Relaxed structures from a DFT study of cyclo[CCHCH(O)CHCHCH] adsorbed on W(110)

They can include metastable forms and reference structures, such as a clean host or a free molecule. Learned potentials proposed many of the starting structures, and made any amorphous part.

A slab (C6H5OW64), relaxed in rev-vdW-DF2 with the first 32 atoms held:
76
Lattice="10.9878 0 0 -3.6626 10.3594 0 0 0 22.5" pbc="T T F"
W 0 0 6
W 2.747 0 6
W 5.494 0 6
W 8.241 0 6
W -0.916 2.59 6
W 1.831 2.59 6
W 4.578 2.59 6
W 7.325 2.59 6
W -1.831 5.18 6
W 0.916 5.18 6
W 3.663 5.18 6
W 6.41 5.18 6
W -2.747 7.769 6
W 0 7.769 6
W 2.747 7.769 6
W 5.494 7.769 6
W 0.916 1.295 8.243
W 3.663 1.295 8.243
W 6.41 1.295 8.243
W 9.156 1.295 8.243
W 0 3.885 8.243
W 2.747 3.885 8.243
W 5.494 3.885 8.243
W 8.241 3.885 8.243
W -0.916 6.475 8.243
W 1.831 6.475 8.243
W 4.578 6.475 8.243
W 7.325 6.475 8.243
W -1.831 9.064 8.243
W 0.916 9.064 8.243
W 3.663 9.064 8.243
W 6.41 9.064 8.243
W 0.013 0 10.495
W 2.772 0.004 10.529
W 5.493 0.024 10.477
W -0.899 2.576 10.491
W 1.847 2.577 10.517
W 4.584 2.607 10.477
W 7.332 2.587 10.491
W 9.152 5.147 10.461
W 0.906 5.18 10.492
W 3.649 5.187 10.493
W 6.404 5.176 10.491
W 8.228 7.743 10.456
W -0.01 7.769 10.488
W 2.723 7.787 10.501
W 5.486 7.769 10.481
W 4.591 10.357 10.482
W 6.439 1.328 12.612
W 0.019 3.881 12.649
W 2.754 3.933 12.648
W 5.493 3.887 12.648
W 8.259 3.879 12.646
W 7.296 6.458 12.625
W 0.911 1.302 12.749
W 9.203 1.285 12.662
W -0.962 6.444 12.672
W 1.862 6.492 12.682
W 4.571 6.489 12.663
W -1.909 8.996 12.66
W 3.7 9.097 12.65
W 6.394 9.054 12.655
W 3.702 1.342 12.758
W 0.989 9.134 12.807
C -0.645 7.956 14.216
O 2.321 1.098 14.321
C 0.775 7.84 14.591
C -1.529 9.01 14.809
H 1.23 6.851 14.863
C 0.63 10.265 14.862
C 1.414 9.053 15.027
H 4.818 0.812 15.195
C -0.857 10.293 15.177
H -2.33 8.666 15.471
H 2.413 9.053 15.471
H 2.59 0.265 16.208

A slab (C6H5OW64), relaxed in rev-vdW-DF2 with the first 32 atoms held:
76
Lattice="10.9878 0 0 -3.6626 10.3594 0 0 0 22.5" pbc="T T F"
W 0 0 6
W 2.747 0 6
W 5.494 0 6
W 8.241 0 6
W -0.916 2.59 6
W 1.831 2.59 6
W 4.578 2.59 6
W 7.325 2.59 6
W -1.831 5.18 6
W 0.916 5.18 6
W 3.663 5.18 6
W 6.41 5.18 6
W -2.747 7.769 6
W 0 7.769 6
W 2.747 7.769 6
W 5.494 7.769 6
W 0.916 1.295 8.243
W 3.663 1.295 8.243
W 6.41 1.295 8.243
W 9.156 1.295 8.243
W 0 3.885 8.243
W 2.747 3.885 8.243
W 5.494 3.885 8.243
W 8.241 3.885 8.243
W -0.916 6.475 8.243
W 1.831 6.475 8.243
W 4.578 6.475 8.243
W 7.325 6.475 8.243
W -1.831 9.064 8.243
W 0.916 9.064 8.243
W 3.663 9.064 8.243
W 6.41 9.064 8.243
W 5.492 0.007 10.481
W 8.242 0.006 10.491
W 1.808 2.582 10.477
W 4.554 2.606 10.501
W 7.314 2.6 10.493
W 10.058 2.578 10.477
W -1.814 5.169 10.517
W 0.92 5.155 10.529
W 3.66 5.189 10.488
W 6.406 5.189 10.492
W -2.729 7.758 10.491
W 0.004 7.757 10.495
W 2.768 7.79 10.456
W 5.524 7.784 10.46
W -0.909 10.347 10.482
W -3.658 10.354 10.491
W 0.894 1.256 12.612
W 9.155 1.294 12.648
W 8.198 3.861 12.647
W 7.335 6.458 12.649
W 6.421 9.049 12.646
W 3.669 9.096 12.625
W 3.644 1.248 12.651
W 6.393 1.296 12.663
W 5.488 3.849 12.681
W -0.923 6.477 12.749
W 4.591 6.527 12.673
W 1.871 6.57 12.662
W -1.806 9.024 12.662
W 0.92 9.082 12.655
W -0.031 3.831 12.758
W 2.705 3.793 12.807
C 3.27 5.724 14.216
O -0.262 5.214 14.321
C 3.853 4.424 14.593
C 1.982 6.207 14.81
C 1.519 3.752 14.862
H 4.937 4.325 14.865
C 2.922 3.418 15.028
H 0.837 2.956 15.193
C 0.996 5.145 15.177
H 3.253 2.476 15.473
H 2.041 7.074 15.476
H 0.609 5.236 16.206
